Relaxed structures from a DFT study of these cases:
- atomic H on the Sc-terminated ScSi(010) surface; axes c < a < b, 1.7 H atoms/nm²
- subsurface interstitial H under the Sc-terminated ScSi(010) surface; axes c < a < b, 1.7 H atoms/nm²
- inward diffusion of H at the Sc-terminated ScSi(010) surface; axes c < a < b, 1.7 H atoms/nm²
- outward diffusion of H at the Sc-terminated ScSi(010) surface; axes c < a < b, 1.7 H atoms/nm²
- the transition state for diffusion of H into the Sc-terminated ScSi(010) surface; axes c < a < b, 1.7 H atoms/nm²

They can include metastable forms, forms that only their symmetry keeps from distorting, and reference structures, such as a clean host or a free molecule. Many lattices were held, and may come from another functional. Learned potentials proposed many of the starting structures, and made any amorphous part.

A slab (1 H, 24 Sc and 24 Si atoms), relaxed in rev-vdW-DF2 with the first 16 atoms held:
49
Lattice="7.9506 0 0 -3.9753 7.3165 0 0 0 26.1" pbc="T T F"
Sc 1.988 2.744 5.5
Sc 5.963 2.744 5.5
Sc -1.988 6.402 5.5
Sc 1.988 6.402 5.5
Si 0 0.915 6.062
Si 3.975 0.915 6.062
Si 0 4.573 6.062
Si 3.975 4.573 6.062
Si 0 2.744 7.682
Si 3.975 2.744 7.682
Si 0 6.402 7.682
Si 3.975 6.402 7.682
Sc 1.988 0.915 8.244
Sc 5.963 0.915 8.244
Sc -1.988 4.573 8.244
Sc 1.988 4.573 8.244
Sc -0.004 2.745 10.427
Sc 3.975 2.745 10.427
Sc -0.002 6.403 10.428
Sc 3.973 6.403 10.428
Si 1.985 0.913 10.998
Si 5.961 0.916 11.002
Si -1.99 4.575 11.001
Si 1.985 4.577 10.997
Si 1.985 2.746 12.596
Si 5.96 2.746 12.613
Si -1.991 6.404 12.617
Si 1.985 6.403 12.617
Sc -0.003 0.914 13.177
Sc 3.972 0.914 13.177
Sc -0.003 4.578 13.178
Sc 3.972 4.578 13.177
Sc 1.984 2.747 15.328
Sc 5.959 2.747 15.382
Sc -1.991 6.381 15.387
Sc 1.984 6.43 15.387
Si 0.008 0.905 15.927
Si 3.96 0.904 15.926
Si 0.008 4.59 15.927
Si 3.96 4.591 15.926
Si 0.068 2.748 17.504
Si 3.898 2.748 17.503
Si -0.004 6.406 17.63
Si 3.971 6.407 17.63
Sc 1.984 0.914 18.011
Sc 1.984 4.582 18.01
Sc 5.958 1.093 18.125
Sc -1.992 4.403 18.125
H 5.964 2.748 19.367

A slab (1 H, 24 Sc and 24 Si atoms), relaxed in rev-vdW-DF2 with the first 16 atoms held:
49
Lattice="7.9506 0 0 -3.9753 7.3165 0 0 0 26.1" pbc="T T F"
Sc 1.988 2.744 5.5
Sc 5.963 2.744 5.5
Sc -1.988 6.402 5.5
Sc 1.988 6.402 5.5
Si 0 0.915 6.062
Si 3.975 0.915 6.062
Si 0 4.573 6.062
Si 3.975 4.573 6.062
Si 0 2.744 7.682
Si 3.975 2.744 7.682
Si 0 6.402 7.682
Si 3.975 6.402 7.682
Sc 1.988 0.915 8.244
Sc 5.963 0.915 8.244
Sc -1.988 4.573 8.244
Sc 1.988 4.573 8.244
Sc -0.002 2.745 10.429
Sc 3.973 2.744 10.429
Sc -0.002 6.399 10.429
Sc 3.973 6.4 10.429
Si 1.986 0.914 10.996
Si 5.961 0.914 10.996
Si -1.99 4.572 11.001
Si 1.985 4.572 11.001
Si 1.988 2.744 12.61
Si 5.958 2.744 12.61
Si -1.993 6.4 12.61
Si 1.988 6.4 12.611
Sc -0.002 0.924 13.162
Sc 3.973 0.904 13.162
Sc -0.002 4.572 13.203
Sc 3.973 4.572 13.192
Sc 1.984 2.753 15.365
Sc 5.961 2.753 15.365
Sc -1.99 6.394 15.365
Sc 1.984 6.394 15.366
Si -0.003 0.938 15.897
Si 3.972 0.894 15.898
Si 3.973 4.573 15.939
Si -0.003 4.574 15.976
Si 3.972 2.662 17.53
Si 3.973 6.485 17.53
Si -0.003 2.772 17.649
Si -0.003 6.375 17.649
Sc 1.984 0.915 17.988
Sc 5.96 0.915 17.988
Sc -2.116 4.573 18.1
Sc 2.11 4.573 18.1
H 3.972 4.582 19.098

A slab (1 H, 24 Sc and 24 Si atoms), relaxed in rev-vdW-DF2 with the first 16 atoms held:
49
Lattice="7.9506 0 0 -3.9753 7.3165 0 0 0 26.1" pbc="T T F"
Sc 1.988 2.744 5.5
Sc 5.963 2.744 5.5
Sc -1.988 6.402 5.5
Sc 1.988 6.402 5.5
Si 0 0.915 6.062
Si 3.975 0.915 6.062
Si 0 4.573 6.062
Si 3.975 4.573 6.062
Si 0 2.744 7.682
Si 3.975 2.744 7.682
Si 0 6.402 7.682
Si 3.975 6.402 7.682
Sc 1.988 0.915 8.244
Sc 5.963 0.915 8.244
Sc -1.988 4.573 8.244
Sc 1.988 4.573 8.244
Sc -0.001 2.743 10.42
Sc 3.974 2.743 10.432
Sc -0.001 6.404 10.432
Sc 3.974 6.398 10.432
Si 1.985 0.906 10.995
Si 5.964 0.906 10.995
Si -1.988 4.579 10.995
Si 1.984 4.58 10.995
Si 1.956 2.743 12.577
Si 5.991 2.743 12.577
Si -1.989 6.401 12.616
Si 1.986 6.401 12.616
Sc -0.002 0.911 13.185
Sc 3.973 0.956 13.204
Sc 3.973 4.53 13.204
Sc -0.002 4.574 13.184
H 3.972 2.743 14.426
Sc 2.024 2.742 15.356
Sc 5.921 2.742 15.356
Sc -1.991 6.401 15.377
Sc 1.985 6.4 15.377
Si -0.003 0.923 15.922
Si -0.003 4.562 15.922
Si 3.973 0.853 15.994
Si 3.972 4.631 15.994
Si -0.003 2.742 17.61
Si 3.972 2.741 17.618
Si -0.003 6.381 17.632
Si 3.972 6.42 17.632
Sc 1.976 0.914 18.011
Sc 5.969 0.914 18.011
Sc -1.982 4.57 18.011
Sc 1.976 4.57 18.011

A slab (1 H, 24 Sc and 24 Si atoms), relaxed in rev-vdW-DF2 with the first 16 atoms held:
49
Lattice="7.9506 0 0 -3.9753 7.3165 0 0 0 26.1" pbc="T T F"
Sc 1.988 2.744 5.5
Sc 5.963 2.744 5.5
Sc -1.988 6.402 5.5
Sc 1.988 6.402 5.5
Si 0 0.915 6.062
Si 3.975 0.915 6.062
Si 0 4.573 6.062
Si 3.975 4.573 6.062
Si 0 2.744 7.682
Si 3.975 2.744 7.682
Si 0 6.402 7.682
Si 3.975 6.402 7.682
Sc 1.988 0.915 8.244
Sc 5.963 0.915 8.244
Sc -1.988 4.573 8.244
Sc 1.988 4.573 8.244
Sc -0.001 2.745 10.428
Sc 3.973 2.745 10.428
Sc -0.002 6.403 10.428
Sc 3.974 6.404 10.428
Si 1.986 0.916 10.998
Si 5.961 0.916 10.997
Si -1.989 4.574 10.996
Si 1.986 4.574 10.998
Si 1.986 2.746 12.613
Si 5.96 2.746 12.605
Si -1.99 6.403 12.608
Si 1.985 6.404 12.608
Sc -0.003 0.916 13.177
Sc 3.973 0.913 13.17
Sc -0.003 4.575 13.176
Sc 3.973 4.578 13.17
Sc 1.989 2.748 15.383
Sc 5.96 2.748 15.364
Sc -1.992 6.406 15.375
Sc 1.984 6.408 15.375
Si -0.002 0.927 15.924
Si 3.965 0.912 15.912
Si -0.002 4.571 15.922
Si 3.965 4.586 15.911
H 5.643 2.75 17.386
Si 0.061 2.749 17.625
Si 3.868 2.749 17.625
Si -0.003 6.404 17.592
Si 3.973 6.41 17.592
Sc 1.986 0.887 18.019
Sc 5.963 0.912 17.998
Sc -1.987 4.585 17.997
Sc 1.986 4.61 18.019

A slab (1 H, 24 Sc and 24 Si atoms), relaxed in rev-vdW-DF2 with the first 16 atoms held:
49
Lattice="7.9506 0 0 -3.9753 7.3165 0 0 0 26.1" pbc="T T F"
Sc 1.988 2.744 5.5
Sc 5.963 2.744 5.5
Sc -1.988 6.402 5.5
Sc 1.988 6.402 5.5
Si 0 0.915 6.062
Si 3.975 0.915 6.062
Si 0 4.573 6.062
Si 3.975 4.573 6.062
Si 0 2.744 7.682
Si 3.975 2.744 7.682
Si 0 6.402 7.682
Si 3.975 6.402 7.682
Sc 1.988 0.915 8.244
Sc 5.963 0.915 8.244
Sc -1.988 4.573 8.244
Sc 1.988 4.573 8.244
Sc 0 2.741 10.428
Sc 3.972 2.742 10.427
Sc -0.003 6.405 10.427
Sc 3.975 6.405 10.428
Si 1.986 0.915 11.006
Si 5.961 0.915 11.009
Si -1.99 4.595 10.981
Si 1.986 4.551 10.98
Si 1.986 2.733 12.62
Si 5.96 2.796 12.558
Si -1.989 6.413 12.621
Si 1.985 6.351 12.558
Sc -0.044 0.916 13.218
Sc 4.016 0.915 13.218
Sc -0.002 4.573 13.186
Sc 3.973 4.574 13.186
H 5.963 0.917 14.169
Sc 1.984 2.743 15.383
Sc 5.959 2.703 15.358
Sc -1.991 6.409 15.383
Sc 1.983 6.449 15.358
Si -0.004 4.576 15.931
Si 3.971 4.576 15.931
Si 0.025 0.917 15.981
Si 3.941 0.919 15.983
Si -0.002 2.753 17.626
Si 3.969 2.754 17.627
Si -0.006 6.399 17.626
Si 3.973 6.399 17.625
Sc 1.983 0.918 18.041
Sc 5.959 0.918 18.015
Sc -1.992 4.572 18.007
Sc 1.984 4.581 18.007

A slab (1 H, 24 Sc and 24 Si atoms), relaxed in rev-vdW-DF2 with the first 16 atoms held:
49
Lattice="7.9506 0 0 -3.9753 7.3165 0 0 0 26.1" pbc="T T F"
Sc 1.988 2.744 5.5
Sc 5.963 2.744 5.5
Sc -1.988 6.402 5.5
Sc 1.988 6.402 5.5
Si 0 0.915 6.062
Si 3.975 0.915 6.062
Si 0 4.573 6.062
Si 3.975 4.573 6.062
Si 0 2.744 7.682
Si 3.975 2.744 7.682
Si 0 6.402 7.682
Si 3.975 6.402 7.682
Sc 1.988 0.915 8.244
Sc 5.963 0.915 8.244
Sc -1.988 4.573 8.244
Sc 1.988 4.573 8.244
Sc -0.002 2.744 10.428
Sc 3.974 2.745 10.427
Sc -0.002 6.402 10.427
Sc 3.973 6.403 10.428
Si 1.986 0.915 10.998
Si 5.962 0.915 11.001
Si -1.99 4.572 10.998
Si 1.986 4.575 10.998
Si 1.986 2.748 12.607
Si 5.961 2.747 12.61
Si -1.99 6.4 12.607
Si 1.986 6.401 12.61
Sc -0.003 0.916 13.181
Sc 3.974 0.915 13.167
Sc -0.001 4.571 13.172
Sc 3.974 4.577 13.172
Sc 5.958 2.743 15.376
Sc 1.985 2.772 15.366
Sc -1.991 6.378 15.366
Sc 1.983 6.407 15.376
Si 0.059 0.917 15.911
Si 3.876 0.917 15.891
Si -0.005 4.573 15.926
Si 3.97 4.578 15.927
H 5.685 0.916 16.148
Si -0.005 2.742 17.601
Si 3.966 2.756 17.612
Si -0.009 6.395 17.612
Si 3.971 6.408 17.602
Sc 1.994 0.917 17.987
Sc 5.96 0.917 18.045
Sc -1.994 4.574 17.999
Sc 1.981 4.577 17.999
